Relaxed point defects in CuGaSe2 (I-42d)

Each is one defect in a periodic cell, named by the atoms that it adds and removes. Nearby atoms may have rearranged, and its site needn't be the most stable one. Unless it was free, the lattice is the bulk crystal's, which may come from another functional.

Ga in place of one Se atom (Cu12Ga13Se23, charge +1), relaxed in r2SCAN+rVV10:
48
Lattice="2.7914 -8.3743 -5.5252 2.7914 8.3743 -5.5252 8.3743 -2.7914 5.5252" pbc="T T T"
Cu 5.72 -2.724 -8.369
Ga 8.192 -0.064 -8.23
Cu 5.412 2.871 -8.19
Se 4.23 -4.046 -7.06
Se 4.258 1.311 -6.895
Se 7.037 -1.577 -6.767
Ga 5.389 -5.57 -5.593
Cu 2.845 -2.79 -5.59
Cu 2.881 2.763 -5.559
Ga 5.665 -0.093 -5.47
Ga 11.143 -0.002 -5.521
Cu 8.48 -2.942 -5.444
Ga 3.996 -7.005 -4.16
Se 6.971 -4.286 -4.169
Se 12.622 -4.194 -4.165
Se 4.229 4.165 -4.172
Se 4.173 -1.428 -4.128
Se 9.778 -1.43 -4.124
Se 7.039 1.385 -4.139
Cu 8.376 -5.619 -2.776
Ga 5.642 -2.826 -2.801
Ga 11.181 -2.834 -2.766
Cu 2.859 0.033 -2.782
Cu 8.402 -0.02 -2.766
Ga 5.605 2.757 -2.745
Se 9.826 -9.685 -1.435
Se 6.981 -7.02 -1.421
Se 4.232 -4.254 -1.416
Se 9.765 -4.23 -1.411
Se 6.98 -1.371 -1.39
Se 1.483 -1.342 -1.367
Se 9.849 1.34 -1.418
Se 4.177 1.402 -1.359
Se 7.057 4.19 -1.412
Cu 10.993 5.487 -0.192
Ga 8.426 2.743 -0.05
Cu 5.635 -5.628 -0.026
Ga 2.875 -2.807 0.022
Ga 8.401 -2.779 -0.032
Cu 5.557 -0.032 -0.02
Se 9.842 -6.961 1.318
Se 9.85 -1.401 1.338
Se 6.967 1.395 1.321
Se 6.996 -4.194 1.357
Se 4.215 -1.373 1.427
Ga 8.46 0.075 2.67
Ga 8.426 -5.556 2.772
Cu 5.66 -2.773 2.757
